Relaxed structures from a DFT study of the (32-51) twin boundary in hcp Hf

They can include metastable forms and reference structures, such as a clean host or a free molecule. Learned potentials proposed many of the starting structures, and made any amorphous part.

One form of the boundary (Hf164), relaxed in r2SCAN:
164
Lattice="14.9878 0 0 -2.7448 9.4629 0 0 0 26.0695" pbc="T T T"
Hf 3.903 5.333 0.319
Hf 0.856 4.646 0.401
Hf 11.384 5.352 0.35
Hf 8.337 4.708 0.473
Hf 4.957 1.031 0.827
Hf 0.516 1.559 0.847
Hf 8.047 1.621 0.845
Hf 12.428 1.036 1.019
Hf 1.812 7.391 1.463
Hf -1.246 6.773 1.711
Hf 6.326 6.829 1.797
Hf 9.391 7.469 1.797
Hf 5.924 3.813 2.115
Hf 13.451 3.802 2.097
Hf 2.889 3.09 2.224
Hf 10.409 3.055 2.224
Hf 4.127 8.847 2.656
Hf -0.091 9.311 2.672
Hf 11.821 8.822 3.151
Hf 10.05 0.046 3.331
Hf 0.832 5.422 3.637
Hf 11.426 5.773 3.639
Hf 3.924 5.888 3.558
Hf 7.916 2.245 3.743
Hf 8.362 5.249 3.7
Hf 4.989 1.441 3.797
Hf 0.483 2.271 3.788
Hf 12.577 1.568 3.876
Hf 2.558 0.778 5.28
Hf 10.394 3.218 5.28
Hf 2.798 3.674 5.28
Hf 5.89 4.058 5.28
Hf 13.491 4.139 5.28
Hf 6.422 6.991 5.28
Hf -1.268 7.356 5.28
Hf 9.478 7.837 5.28
Hf 1.892 8.027 5.28
Hf 4.763 9.289 5.28
Hf 12.577 1.568 6.684
Hf 4.989 1.441 6.763
Hf 7.916 2.245 6.817
Hf 0.483 2.271 6.772
Hf 8.362 5.249 6.86
Hf 0.832 5.422 6.923
Hf 11.426 5.773 6.921
Hf 3.924 5.888 7.003
Hf 10.05 0.046 7.229
Hf 11.821 8.822 7.409
Hf 4.127 8.847 7.904
Hf -0.091 9.311 7.888
Hf 2.889 3.09 8.336
Hf 10.409 3.055 8.336
Hf 5.924 3.813 8.445
Hf 13.451 3.802 8.464
Hf -1.246 6.773 8.849
Hf 6.326 6.829 8.763
Hf 9.391 7.469 8.763
Hf 1.812 7.391 9.097
Hf 12.428 1.036 9.541
Hf 4.957 1.031 9.733
Hf 0.516 1.559 9.713
Hf 8.047 1.621 9.715
Hf 8.337 4.708 10.088
Hf 0.856 4.646 10.159
Hf 3.903 5.333 10.241
Hf 11.384 5.352 10.21
Hf 11.721 8.36 10.733
Hf 7.312 8.994 10.727
Hf 4.228 8.364 10.866
Hf -0.193 8.966 10.982
Hf 10.415 2.636 11.437
Hf 2.898 2.581 11.539
Hf 5.965 3.215 11.628
Hf 13.469 3.215 11.583
Hf -1.226 6.248 12.012
Hf 6.278 6.248 11.966
Hf 9.345 6.882 12.056
Hf 1.828 6.827 12.158
Hf 12.436 0.497 12.613
Hf 8.015 1.099 12.729
Hf 4.931 0.469 12.868
Hf 0.522 1.103 12.861
Hf 0.859 4.11 13.385
Hf 8.34 4.129 13.354
Hf 11.387 4.817 13.435
Hf 3.906 4.755 13.507
Hf 4.196 7.842 13.88
Hf 11.727 7.904 13.882
Hf 7.286 8.432 13.862
Hf -0.185 8.427 14.054
Hf 10.431 2.072 14.498
Hf 13.489 2.69 14.746
Hf 2.852 1.994 14.832
Hf 5.917 2.634 14.832
Hf 6.319 5.649 15.15
Hf -1.208 5.661 15.131
Hf 1.834 6.408 15.259
Hf 9.354 6.373 15.259
Hf 12.334 0.152 15.707
Hf 8.116 0.616 15.691
Hf 0.422 0.641 16.186
Hf 2.193 9.417 16.366
Hf 8.319 3.575 16.592
Hf 0.817 3.689 16.674
Hf 11.411 4.041 16.672
Hf 3.88 4.213 16.735
Hf 4.327 7.218 16.778
Hf 11.76 7.192 16.822
Hf 7.254 8.022 16.831
Hf -0.335 7.894 16.911
Hf 7.48 0.173 18.315
Hf 10.351 1.436 18.315
Hf 2.765 1.626 18.315
Hf 13.511 2.107 18.315
Hf 5.821 2.472 18.315
Hf -1.248 5.323 18.315
Hf 6.353 5.405 18.315
Hf 9.445 5.789 18.315
Hf 1.849 6.245 18.315
Hf 9.685 8.684 18.315
Hf -0.335 7.894 19.719
Hf 11.76 7.192 19.807
Hf 7.254 8.022 19.798
Hf 3.88 4.213 19.894
Hf 4.327 7.218 19.852
Hf 8.319 3.575 20.037
Hf 0.817 3.689 19.956
Hf 11.411 4.041 19.958
Hf 2.193 9.417 20.264
Hf 0.422 0.641 20.444
Hf 12.334 0.152 20.923
Hf 8.116 0.616 20.939
Hf 1.834 6.408 21.371
Hf 9.354 6.373 21.371
Hf 6.319 5.649 21.48
Hf -1.208 5.661 21.498
Hf 2.852 1.994 21.798
Hf 5.917 2.634 21.798
Hf 13.489 2.69 21.884
Hf 10.431 2.072 22.131
Hf -0.185 8.427 22.576
Hf 4.196 7.842 22.75
Hf 11.727 7.904 22.747
Hf 7.286 8.432 22.768
Hf 3.906 4.755 23.122
Hf 0.859 4.11 23.245
Hf 11.387 4.817 23.194
Hf 8.34 4.129 23.275
Hf 4.931 0.469 23.762
Hf 0.522 1.103 23.768
Hf 8.015 1.099 23.9
Hf 12.436 0.497 24.016
Hf 1.828 6.827 24.472
Hf -1.226 6.248 24.618
Hf 9.345 6.882 24.573
Hf 6.278 6.248 24.663
Hf 5.965 3.215 25.001
Hf 13.469 3.215 25.046
Hf 2.898 2.581 25.091
Hf 10.415 2.636 25.193
Hf -0.193 8.966 25.648
Hf 4.228 8.364 25.764
Hf 11.721 8.36 25.896
Hf 7.312 8.994 25.902

One form of the boundary (Hf80), relaxed in r2SCAN:
80
Lattice="7.4939 0 0 -2.7448 9.4629 0 0 0 25.473" pbc="T T T"
Hf 1.876 3.384 0.397
Hf 4.934 3.974 0.373
Hf 1.528 0.309 0.912
Hf 3.221 9.154 1.021
Hf 2.874 6.079 1.535
Hf -0.185 5.489 1.559
Hf -0.514 2.435 2.266
Hf 3.917 1.787 2.375
Hf 0.861 8.201 2.704
Hf 5.267 7.574 2.813
Hf 4.946 4.505 3.485
Hf 1.889 3.846 3.554
Hf 1.502 0.865 4.105
Hf 5.974 0.232 4.229
Hf -0.175 6.021 4.573
Hf 2.902 6.373 4.704
Hf -0.459 3.02 5.548
Hf 3.884 2.47 5.624
Hf -2.176 7.972 5.805
Hf 0.805 8.823 5.764
Hf 5.929 0.818 7.334
Hf 1.52 1.163 7.334
Hf 1.952 4.288 7.334
Hf 5.023 4.945 7.334
Hf 0.044 6.482 7.334
Hf 2.894 7.321 7.334
Hf -2.176 7.972 8.864
Hf 0.805 8.823 8.905
Hf 3.884 2.47 9.045
Hf -0.459 3.02 9.121
Hf 2.902 6.373 9.965
Hf -0.175 6.021 10.095
Hf 5.974 0.232 10.44
Hf 1.502 0.865 10.564
Hf 1.889 3.846 11.115
Hf 4.946 4.505 11.183
Hf 5.267 7.574 11.856
Hf 0.861 8.201 11.965
Hf 3.917 1.787 12.294
Hf -0.514 2.435 12.402
Hf -0.185 5.489 13.11
Hf 2.874 6.079 13.134
Hf 3.221 9.154 13.648
Hf 1.528 0.309 13.757
Hf 1.876 3.384 14.271
Hf 4.934 3.974 14.295
Hf 5.263 7.028 15.003
Hf 0.832 7.675 15.111
Hf 3.888 1.262 15.44
Hf -0.518 1.889 15.55
Hf -0.197 4.958 16.222
Hf 2.86 5.617 16.29
Hf 3.247 8.598 16.841
Hf -1.225 9.231 16.965
Hf 4.924 3.442 17.31
Hf 1.848 3.09 17.44
Hf 5.208 6.443 18.285
Hf 0.865 6.993 18.36
Hf 3.944 0.64 18.5
Hf 6.925 1.491 18.541
Hf 1.855 2.141 20.071
Hf 4.705 2.981 20.071
Hf -0.274 4.518 20.071
Hf 2.797 5.175 20.071
Hf 3.23 8.3 20.071
Hf -1.18 8.644 20.071
Hf 3.944 0.64 21.642
Hf 6.925 1.491 21.601
Hf 0.865 6.993 21.782
Hf 5.208 6.443 21.857
Hf 1.848 3.09 22.701
Hf 4.924 3.442 22.832
Hf -1.225 9.231 23.177
Hf 3.247 8.598 23.301
Hf -0.197 4.958 23.92
Hf 2.86 5.617 23.852
Hf -0.518 1.889 24.592
Hf 3.888 1.262 24.702
Hf 0.832 7.675 25.03
Hf 5.263 7.028 25.139

One form of the boundary (Hf164), relaxed in r2SCAN:
164
Lattice="14.9878 0 0 -2.7448 9.4629 0 0 0 26.0694" pbc="T T T"
Hf 0.126 2.041 0.195
Hf 7.698 2.098 0.281
Hf 10.764 2.737 0.281
Hf 4.552 8.545 0.599
Hf 12.079 8.533 0.581
Hf 1.516 7.822 0.708
Hf 9.037 7.786 0.708
Hf 5.499 4.115 1.141
Hf 1.282 4.579 1.156
Hf 13.194 4.091 1.636
Hf 8.678 4.778 1.815
Hf 5.296 1.156 2.042
Hf 2.204 0.691 2.121
Hf 12.799 1.042 2.123
Hf 9.735 0.518 2.185
Hf 6.543 6.977 2.227
Hf 3.617 6.173 2.281
Hf -0.89 7.003 2.272
Hf 11.205 6.3 2.36
Hf 7.793 2.26 3.764
Hf 0.104 2.625 3.764
Hf 10.849 3.106 3.764
Hf 3.265 3.296 3.764
Hf 6.136 4.559 3.764
Hf 1.185 5.51 3.764
Hf 9.021 7.949 3.764
Hf 1.425 8.405 3.764
Hf 4.517 8.79 3.764
Hf 12.118 8.871 3.764
Hf 3.617 6.173 5.248
Hf 11.205 6.3 5.168
Hf 9.735 0.518 5.344
Hf -0.89 7.003 5.257
Hf 6.543 6.977 5.301
Hf 2.204 0.691 5.407
Hf 12.799 1.042 5.405
Hf 5.296 1.156 5.487
Hf 8.678 4.778 5.714
Hf 13.194 4.091 5.893
Hf 5.499 4.115 6.388
Hf 1.282 4.579 6.372
Hf 1.516 7.822 6.821
Hf 9.037 7.786 6.82
Hf 4.552 8.545 6.929
Hf 12.079 8.533 6.948
Hf 7.698 2.098 7.248
Hf 10.764 2.737 7.248
Hf 0.126 2.041 7.333
Hf 3.184 2.659 7.581
Hf 11.055 5.768 8.026
Hf 3.585 5.762 8.217
Hf -0.856 6.29 8.197
Hf 6.674 6.352 8.199
Hf -0.516 9.377 8.644
Hf 6.964 9.439 8.572
Hf 5.276 0.602 8.725
Hf 12.757 0.621 8.694
Hf 13.093 3.629 9.218
Hf 8.684 4.263 9.212
Hf 5.601 3.633 9.35
Hf 1.179 4.235 9.466
Hf 9.042 7.368 9.921
Hf 1.525 7.313 10.023
Hf 4.593 7.947 10.113
Hf 12.097 7.946 10.068
Hf 0.146 1.517 10.496
Hf 7.65 1.516 10.451
Hf 10.717 2.15 10.54
Hf 3.201 2.095 10.642
Hf 11.064 5.228 11.098
Hf 6.642 5.83 11.214
Hf -0.85 5.834 11.346
Hf 3.559 5.2 11.352
Hf 6.967 8.861 11.838
Hf 12.759 0.086 11.92
Hf -0.514 8.842 11.869
Hf 5.279 0.023 11.992
Hf 8.658 3.7 12.346
Hf 5.569 3.111 12.364
Hf 13.099 3.173 12.367
Hf 1.188 3.695 12.538
Hf 9.059 6.804 12.982
Hf 12.117 7.422 13.23
Hf 1.479 6.725 13.316
Hf 4.544 7.365 13.316
Hf 0.164 0.93 13.616
Hf 7.691 0.918 13.634
Hf 10.727 1.641 13.743
Hf 3.206 1.677 13.743
Hf 10.961 4.884 14.191
Hf 6.744 5.348 14.176
Hf -0.951 5.372 14.67
Hf 3.565 4.685 14.85
Hf 6.947 8.307 15.076
Hf -0.556 8.421 15.158
Hf 10.039 8.772 15.156
Hf 2.508 8.944 15.22
Hf 5.7 2.486 15.262
Hf 13.133 2.46 15.307
Hf 8.626 3.29 15.316
Hf 1.038 3.163 15.395
Hf 0.125 0.592 16.799
Hf 7.726 0.673 16.799
Hf 10.817 1.057 16.799
Hf 3.222 1.514 16.799
Hf 11.058 3.953 16.799
Hf 6.107 4.904 16.799
Hf 8.978 6.167 16.799
Hf 1.393 6.357 16.799
Hf 12.139 6.838 16.799
Hf 4.45 7.203 16.799
Hf 1.038 3.163 18.203
Hf 5.7 2.486 18.336
Hf 13.133 2.46 18.291
Hf 8.626 3.29 18.282
Hf -0.556 8.421 18.44
Hf 10.039 8.772 18.442
Hf 2.508 8.944 18.379
Hf 6.947 8.307 18.522
Hf 3.565 4.685 18.748
Hf -0.951 5.372 18.928
Hf 10.961 4.884 19.407
Hf 6.744 5.348 19.422
Hf 10.727 1.641 19.855
Hf 3.206 1.677 19.855
Hf 0.164 0.93 19.983
Hf 7.691 0.918 19.964
Hf 1.479 6.725 20.282
Hf 4.544 7.365 20.282
Hf 12.117 7.422 20.368
Hf 9.059 6.804 20.616
Hf 1.188 3.695 21.06
Hf 5.569 3.111 21.234
Hf 13.099 3.173 21.232
Hf 8.658 3.7 21.252
Hf 5.279 0.023 21.606
Hf 12.759 0.086 21.678
Hf -0.514 8.842 21.729
Hf 6.967 8.861 21.76
Hf 3.559 5.2 22.246
Hf -0.85 5.834 22.252
Hf 6.642 5.83 22.385
Hf 11.064 5.228 22.501
Hf 3.201 2.095 22.956
Hf 0.146 1.517 23.102
Hf 7.65 1.516 23.148
Hf 10.717 2.15 23.058
Hf 4.593 7.947 23.485
Hf 12.097 7.946 23.53
Hf 1.525 7.313 23.575
Hf 9.042 7.368 23.677
Hf 1.179 4.235 24.132
Hf 5.601 3.633 24.248
Hf 13.093 3.629 24.38
Hf 8.684 4.263 24.386
Hf 5.276 0.602 24.873
Hf 12.757 0.621 24.904
Hf -0.516 9.377 24.954
Hf 6.964 9.439 25.026
Hf 3.585 5.762 25.381
Hf -0.856 6.29 25.401
Hf 6.674 6.352 25.399
Hf 11.055 5.768 25.572
Hf 3.184 2.659 26.017

One form of the boundary (Hf82), relaxed in r2SCAN:
82
Lattice="7.4939 0 0 -2.7448 9.4629 0 0 0 26.1333" pbc="T T T"
Hf 2.87 6.304 0.047
Hf -0.18 5.791 0.115
Hf -0.48 2.724 0.746
Hf 3.869 2.071 0.868
Hf 0.792 8.566 1.286
Hf 5.212 7.856 1.425
Hf 5 4.601 1.894
Hf 1.887 4.157 2.26
Hf 1.519 1.171 2.744
Hf 5.887 0.715 2.83
Hf -0.176 6.318 3.034
Hf 2.785 7.048 2.991
Hf 3.822 2.713 4.464
Hf -0.543 3.302 4.464
Hf 4.896 5.567 4.464
Hf -2.334 8.438 4.464
Hf 0.811 8.983 4.464
Hf -0.176 6.318 5.894
Hf 2.785 7.048 5.937
Hf 5.887 0.715 6.097
Hf 1.519 1.171 6.183
Hf 1.887 4.157 6.667
Hf 5 4.601 7.034
Hf 5.212 7.856 7.502
Hf 0.792 8.566 7.641
Hf 3.869 2.071 8.06
Hf -0.48 2.724 8.182
Hf -0.18 5.791 8.812
Hf 2.87 6.304 8.88
Hf 3.209 9.428 9.319
Hf 1.503 0.594 9.458
Hf 1.877 3.634 9.981
Hf 4.939 4.236 10.116
Hf 5.255 7.34 10.65
Hf 0.853 7.951 10.791
Hf 3.896 1.512 11.203
Hf -0.506 2.123 11.344
Hf -0.19 5.227 11.878
Hf 2.872 5.829 12.014
Hf 3.246 8.869 12.536
Hf 1.54 0.035 12.675
Hf 1.879 3.159 13.114
Hf 4.929 3.672 13.182
Hf 5.229 6.739 13.813
Hf 0.88 7.391 13.935
Hf 3.957 0.897 14.353
Hf -0.463 1.607 14.492
Hf -0.251 4.862 14.96
Hf 2.862 5.306 15.327
Hf 3.23 8.292 15.811
Hf -1.138 8.748 15.897
Hf 1.964 2.415 16.057
Hf 4.925 3.145 16.101
Hf 3.938 0.48 17.53
Hf 7.083 1.025 17.53
Hf -0.147 3.895 17.53
Hf 5.292 6.161 17.53
Hf 0.927 6.75 17.53
Hf 1.964 2.415 19.003
Hf 4.925 3.145 18.96
Hf 3.23 8.292 19.25
Hf -1.138 8.748 19.164
Hf 2.862 5.306 19.734
Hf -0.251 4.862 20.101
Hf -0.463 1.607 20.569
Hf 3.957 0.897 20.708
Hf 0.88 7.391 21.126
Hf 5.229 6.739 21.248
Hf 1.879 3.159 21.947
Hf 4.929 3.672 21.879
Hf 1.54 0.035 22.386
Hf 3.246 8.869 22.524
Hf 2.872 5.829 23.047
Hf -0.19 5.227 23.183
Hf -0.506 2.123 23.716
Hf 3.896 1.512 23.858
Hf 0.853 7.951 24.27
Hf 5.255 7.34 24.411
Hf 4.939 4.236 24.945
Hf 1.877 3.634 25.08
Hf 1.503 0.594 25.603
Hf 3.209 9.428 25.742

One form of the boundary (Hf80), relaxed in r2SCAN:
80
Lattice="7.4939 0 0 -2.7448 9.4629 0 0 0 25.4715" pbc="T T T"
Hf 2.86 5.617 0.083
Hf -0.197 4.958 0.152
Hf -0.518 1.889 0.824
Hf 3.888 1.262 0.933
Hf 0.832 7.675 1.262
Hf 5.263 7.028 1.371
Hf 1.875 3.384 2.102
Hf 4.934 3.974 2.078
Hf 1.528 0.309 2.617
Hf 3.221 9.154 2.725
Hf 2.874 6.079 3.24
Hf -0.185 5.489 3.264
Hf -0.514 2.435 3.971
Hf 3.917 1.787 4.079
Hf 0.861 8.201 4.408
Hf 5.267 7.574 4.518
Hf 4.946 4.505 5.19
Hf 1.889 3.846 5.259
Hf 1.502 0.865 5.809
Hf 5.974 0.232 5.933
Hf -0.175 6.021 6.279
Hf 2.901 6.373 6.409
Hf 3.884 2.47 7.328
Hf -0.46 3.02 7.253
Hf -2.176 7.972 7.509
Hf 0.805 8.822 7.468
Hf 5.93 0.818 9.039
Hf 1.519 1.163 9.039
Hf 1.952 4.288 9.039
Hf 5.023 4.944 9.039
Hf 0.044 6.481 9.039
Hf 2.893 7.321 9.039
Hf -2.176 7.972 10.568
Hf 0.805 8.822 10.609
Hf 3.884 2.47 10.749
Hf -0.46 3.02 10.825
Hf 2.901 6.373 11.668
Hf -0.175 6.021 11.799
Hf 5.974 0.232 12.144
Hf 1.502 0.865 12.268
Hf 1.889 3.846 12.819
Hf 4.946 4.505 12.887
Hf 5.267 7.574 13.56
Hf 0.861 8.201 13.669
Hf 3.917 1.787 13.998
Hf -0.514 2.435 14.106
Hf -0.185 5.489 14.814
Hf 2.874 6.079 14.838
Hf 3.221 9.154 15.352
Hf 1.528 0.309 15.461
Hf 1.875 3.384 15.975
Hf 4.934 3.974 16
Hf 5.263 7.028 16.707
Hf 0.832 7.675 16.815
Hf 3.888 1.262 17.144
Hf -0.518 1.889 17.254
Hf -0.197 4.958 17.926
Hf 2.86 5.617 17.994
Hf 3.247 8.598 18.545
Hf -1.225 9.231 18.669
Hf 4.924 3.442 19.014
Hf 1.848 3.09 19.145
Hf 5.209 6.443 19.988
Hf 0.865 6.993 20.064
Hf 3.944 0.64 20.204
Hf 6.925 1.491 20.245
Hf 1.856 2.142 21.774
Hf 4.706 2.982 21.774
Hf -0.274 4.518 21.774
Hf 2.797 5.175 21.774
Hf 3.23 8.3 21.774
Hf -1.181 8.645 21.774
Hf 3.944 0.64 23.345
Hf 6.925 1.491 23.304
Hf 0.865 6.993 23.485
Hf 5.209 6.443 23.56
Hf 1.848 3.09 24.404
Hf 4.924 3.442 24.535
Hf -1.225 9.231 24.88
Hf 3.247 8.598 25.004

One form of the boundary (Hf162), relaxed in r2SCAN:
162
Lattice="14.9878 0 0 -2.7448 9.4629 0 0 0 25.743" pbc="T T T"
Hf 0.817 7.73 0.044
Hf 5.285 7.022 0.074
Hf 8.304 7.661 0.109
Hf 12.779 7.091 0.22
Hf 1.873 3.428 0.761
Hf 4.933 3.994 0.95
Hf 12.404 3.954 0.948
Hf 9.328 3.341 1.08
Hf 9.02 0.302 1.425
Hf 1.508 0.351 1.463
Hf 10.734 9.112 1.512
Hf 3.222 9.161 1.55
Hf 2.915 6.122 1.895
Hf -0.161 5.509 2.027
Hf 7.31 5.468 2.025
Hf 10.37 6.035 2.214
Hf -0.536 2.372 2.755
Hf 11.426 1.733 2.931
Hf 3.939 1.802 2.866
Hf 6.958 2.441 2.901
Hf 0.818 8.242 3.231
Hf 8.37 8.165 3.231
Hf 5.336 7.509 3.275
Hf 12.779 7.591 3.372
Hf 1.833 3.931 3.781
Hf 12.464 4.442 4.014
Hf 9.417 3.763 4.176
Hf 4.902 4.473 4.281
Hf 6.019 0.219 4.744
Hf 9.033 0.769 4.665
Hf 1.545 0.883 4.712
Hf 13.53 0.167 4.793
Hf 2.854 6.669 4.888
Hf 7.419 5.976 5.048
Hf -0.124 5.952 5.064
Hf 10.468 6.255 5.34
Hf 11.418 2.345 6.134
Hf -0.485 2.936 6.058
Hf 7.131 2.905 6.231
Hf 4.124 2.113 6.262
Hf 5.345 7.828 6.393
Hf -2.11 7.9 6.374
Hf 0.83 8.633 6.356
Hf 8.325 8.684 6.351
Hf 2.298 4.295 6.524
Hf 6.107 0.44 7.923
Hf 13.459 0.758 7.923
Hf 9.075 1.008 7.923
Hf 1.564 1.102 7.923
Hf 9.545 4.169 7.923
Hf 5.055 4.767 7.923
Hf 12.465 4.774 7.923
Hf 0.042 6.184 7.923
Hf 7.575 6.294 7.923
Hf 2.861 6.881 7.923
Hf 10.449 7.253 7.923
Hf 2.298 4.295 9.322
Hf 5.345 7.828 9.453
Hf -2.11 7.9 9.472
Hf 0.83 8.633 9.491
Hf 8.325 8.684 9.495
Hf 4.124 2.113 9.585
Hf 7.131 2.905 9.615
Hf 11.418 2.345 9.712
Hf -0.485 2.936 9.788
Hf 10.468 6.255 10.506
Hf -0.124 5.952 10.783
Hf 7.419 5.976 10.798
Hf 2.854 6.669 10.959
Hf 6.019 0.219 11.102
Hf 13.53 0.167 11.054
Hf 1.545 0.883 11.134
Hf 9.033 0.769 11.181
Hf 4.902 4.473 11.566
Hf 9.417 3.763 11.67
Hf 12.464 4.442 11.832
Hf 1.833 3.931 12.065
Hf 12.779 7.591 12.474
Hf 5.336 7.509 12.571
Hf 0.818 8.242 12.615
Hf 8.37 8.165 12.616
Hf 11.426 1.733 12.915
Hf 6.958 2.441 12.945
Hf 3.939 1.802 12.98
Hf -0.536 2.372 13.091
Hf 10.37 6.035 13.633
Hf -0.161 5.509 13.819
Hf 7.31 5.468 13.821
Hf 2.915 6.122 13.951
Hf 10.734 9.112 14.334
Hf 3.222 9.161 14.296
Hf 9.02 0.302 14.422
Hf 1.508 0.351 14.383
Hf 9.328 3.341 14.767
Hf 4.933 3.994 14.897
Hf 12.404 3.954 14.899
Hf 1.873 3.428 15.085
Hf 12.779 7.091 15.627
Hf 8.304 7.661 15.738
Hf 5.285 7.022 15.773
Hf 0.817 7.73 15.803
Hf 11.424 1.221 16.103
Hf 3.873 1.298 16.102
Hf 6.907 1.954 16.147
Hf -0.536 1.872 16.244
Hf 10.41 5.532 16.653
Hf -0.221 5.021 16.886
Hf 2.826 5.7 17.048
Hf 7.341 4.99 17.152
Hf 3.209 8.694 17.537
Hf 10.698 8.58 17.584
Hf 6.224 9.244 17.616
Hf -1.287 9.296 17.664
Hf 9.389 2.794 17.759
Hf 4.824 3.487 17.92
Hf 12.367 3.511 17.935
Hf 1.775 3.208 18.212
Hf 12.728 6.527 18.93
Hf 0.825 7.118 19.006
Hf 5.112 6.558 19.103
Hf 8.119 7.35 19.133
Hf 3.918 0.779 19.223
Hf 11.413 0.83 19.227
Hf 14.353 1.563 19.246
Hf 6.898 1.635 19.265
Hf 9.945 5.168 19.396
Hf 1.794 2.21 20.795
Hf 9.381 2.581 20.795
Hf 4.667 3.169 20.795
Hf 12.201 3.279 20.795
Hf -0.222 4.689 20.795
Hf 7.188 4.696 20.795
Hf 2.698 5.294 20.795
Hf 10.679 8.361 20.795
Hf 3.168 8.455 20.795
Hf -1.216 8.705 20.795
Hf 6.136 9.023 20.795
Hf 9.945 5.168 22.194
Hf 6.898 1.635 22.325
Hf 14.353 1.563 22.344
Hf 3.918 0.779 22.367
Hf 11.413 0.83 22.362
Hf 5.112 6.558 22.487
Hf 8.119 7.35 22.456
Hf 0.825 7.118 22.584
Hf 12.728 6.527 22.66
Hf 1.775 3.208 23.378
Hf 4.824 3.487 23.67
Hf 12.367 3.511 23.654
Hf 9.389 2.794 23.83
Hf -1.287 9.296 23.925
Hf 10.698 8.58 24.006
Hf 6.224 9.244 23.974
Hf 3.209 8.694 24.053
Hf 7.341 4.99 24.437
Hf 2.826 5.7 24.542
Hf -0.221 5.021 24.704
Hf 10.41 5.532 24.937
Hf -0.536 1.872 25.346
Hf 6.907 1.954 25.443
Hf 11.424 1.221 25.487
Hf 3.873 1.298 25.487
